Relaxed structures: P42/mnm SnO2(100) on Pm-3m Ca3SnO(100)

3 cells of SnO2(100) on 2 of Ca3SnO(100), with [010] along [001]; the film is strained by +1.2% and +0.0% in the plane and −0.7% along its normal. The learned potential PET-MAD placed the film on the substrate, for up to three pairs of terminations. DFT then relaxed up to 6 Å on each side of the interface, with the rest of the substrate held and the rest of the film rigid, and the same atoms of each slab alone.

The interface (30 Ca, 58 O and 34 Sn atoms), relaxed in r2SCAN+rVV10:
122
Lattice="0 4.8088 0 -9.6175 0 0 0 0 57.6" pbc="T T F"
O -2.347 2.407 6.518
Ca -2.869 4.805 6.532
Ca -0.239 2.405 6.567
Sn -0.009 0.001 8.646
Ca -6.953 2.404 8.749
Ca -2.686 2.403 8.803
Sn -4.825 0 8.981
Ca -0.005 2.406 11.082
Ca -7.229 0.001 11.169
Ca -2.39 0.001 11.209
O -7.233 2.403 11.157
O -2.388 2.403 11.234
Ca -4.811 2.406 11.297
Sn -4.809 0 13.595
Sn 0 0 13.595
Ca -7.213 2.404 13.595
Ca -2.404 2.404 13.595
Ca -7.213 0 15.999
Ca -2.404 0 15.999
O -7.213 2.404 15.999
Ca -4.809 2.404 15.999
O -2.404 2.404 15.999
Ca 0 2.404 15.999
Sn -4.809 0 18.403
Sn 0 0 18.403
Ca -7.213 2.404 18.403
Ca -2.404 2.404 18.403
Ca -7.213 0 20.808
Ca -2.404 0 20.808
O -7.213 2.404 20.808
Ca -4.809 2.404 20.808
O -2.404 2.404 20.808
Ca 0 2.404 20.808
Sn -4.809 0 23.212
Sn 0 0 23.212
Ca -7.213 2.404 23.212
Ca -2.404 2.404 23.212
Ca -9.616 2.401 25.542
O -7.199 2.4 25.57
O -2.413 2.401 25.616
Ca -7.169 4.804 25.62
Ca -2.436 4.805 25.631
Ca -4.807 2.398 25.725
Sn -0.015 4.805 27.745
Ca -7.417 2.4 28.093
Ca -2.223 2.401 28.087
Sn -4.771 4.778 28.08
O -7.188 2.471 30.278
Ca -5.105 2.225 30.497
Ca -7.718 4.745 30.492
O -5.621 0.682 32.247
O -2.408 0.656 32.279
O -8.747 0.447 32.42
Sn -0.79 1.132 33.419
Sn -3.953 1.141 33.501
Sn -7.192 1.212 33.517
O -5.566 2.244 34.301
O -2.361 2.216 34.34
O -8.816 2.263 34.256
O -7.167 4.55 34.898
O -3.985 4.518 34.895
O -0.781 4.553 34.892
Sn -8.793 3.612 35.829
Sn -5.582 3.597 35.867
Sn -2.366 3.592 35.856
O -7.194 2.642 36.712
O -3.979 2.657 36.744
O -0.759 2.664 36.745
O -8.784 0.274 37.258
O -5.58 0.276 37.265
O -2.376 0.276 37.26
Sn -7.183 1.196 38.202
Sn -3.977 1.196 38.202
Sn -0.771 1.196 38.202
O -8.786 2.13 39.119
O -5.58 2.13 39.119
O -2.374 2.13 39.119
O -7.183 4.535 39.644
O -3.977 4.535 39.644
O -0.771 4.535 39.644
Sn -8.786 3.6 40.561
Sn -5.58 3.6 40.561
Sn -2.374 3.6 40.561
O -7.183 2.666 41.478
O -3.977 2.666 41.478
O -0.771 2.666 41.478
O -8.786 0.261 42.003
O -5.58 0.261 42.003
O -2.374 0.261 42.003
Sn -7.183 1.196 42.92
Sn -3.977 1.196 42.92
Sn -0.771 1.196 42.92
O -8.786 2.13 43.837
O -5.58 2.13 43.837
O -2.374 2.13 43.837
O -7.183 4.535 44.362
O -3.977 4.535 44.362
O -0.771 4.535 44.362
Sn -8.786 3.6 45.279
Sn -5.58 3.6 45.279
Sn -2.374 3.6 45.279
O -7.183 2.673 46.193
O -3.977 2.673 46.193
O -0.771 2.673 46.193
O -8.787 0.264 46.723
O -5.581 0.264 46.723
O -2.376 0.264 46.723
Sn -7.184 1.2 47.632
Sn -3.979 1.2 47.632
Sn -0.773 1.2 47.632
O -8.787 2.164 48.523
O -5.581 2.164 48.523
O -2.376 2.164 48.523
O -7.183 4.649 49.152
O -3.977 4.649 49.152
O -0.771 4.649 49.152
Sn -8.787 3.545 50.014
Sn -5.581 3.545 50.014
Sn -2.376 3.545 50.014
O -7.184 2.956 51.051
O -3.978 2.956 51.051
O -0.772 2.956 51.051

The strained slab of P42/mnm SnO2(100) alone (48 O and 24 Sn atoms), relaxed in r2SCAN+rVV10:
72
Lattice="0 4.8088 0 -9.6175 0 0 0 0 32" pbc="T T F"
O -8.784 0.513 6.702
O -5.578 0.513 6.701
O -2.373 0.513 6.702
Sn -7.181 1.114 7.733
Sn -3.976 1.114 7.733
Sn -0.77 1.114 7.733
O -8.784 2.227 8.591
O -5.578 2.227 8.591
O -2.373 2.227 8.591
O -7.181 4.55 9.222
O -3.975 4.549 9.222
O -0.769 4.549 9.222
Sn -8.784 3.582 10.113
Sn -5.578 3.582 10.113
Sn -2.373 3.582 10.113
O -7.181 2.645 11.022
O -3.975 2.646 11.022
O -0.769 2.646 11.022
O -8.784 0.244 11.55
O -5.578 0.244 11.551
O -2.372 0.244 11.551
Sn -7.181 1.175 12.462
Sn -3.975 1.175 12.462
Sn -0.769 1.175 12.462
O -8.784 2.109 13.379
O -5.578 2.109 13.379
O -2.372 2.109 13.379
O -7.181 4.514 13.904
O -3.975 4.514 13.904
O -0.769 4.514 13.904
Sn -8.784 3.579 14.821
Sn -5.578 3.579 14.821
Sn -2.372 3.579 14.821
O -7.181 2.645 15.738
O -3.975 2.645 15.738
O -0.769 2.645 15.738
O -8.784 0.24 16.263
O -5.578 0.24 16.263
O -2.372 0.24 16.263
Sn -7.181 1.175 17.18
Sn -3.975 1.175 17.18
Sn -0.769 1.175 17.18
O -8.784 2.109 18.097
O -5.578 2.109 18.097
O -2.372 2.109 18.097
O -7.181 4.514 18.622
O -3.975 4.514 18.622
O -0.769 4.514 18.622
Sn -8.784 3.579 19.539
Sn -5.578 3.579 19.539
Sn -2.372 3.579 19.539
O -7.181 2.652 20.453
O -3.975 2.652 20.453
O -0.769 2.652 20.453
O -8.785 0.243 20.983
O -5.579 0.243 20.983
O -2.373 0.243 20.983
Sn -7.182 1.179 21.892
Sn -3.976 1.179 21.892
Sn -0.771 1.179 21.892
O -8.785 2.143 22.783
O -5.579 2.143 22.783
O -2.373 2.143 22.783
O -7.181 4.628 23.412
O -3.975 4.628 23.412
O -0.769 4.628 23.412
Sn -8.785 3.524 24.274
Sn -5.579 3.524 24.274
Sn -2.373 3.524 24.274
O -7.182 2.935 25.311
O -3.976 2.935 25.311
O -0.77 2.935 25.311
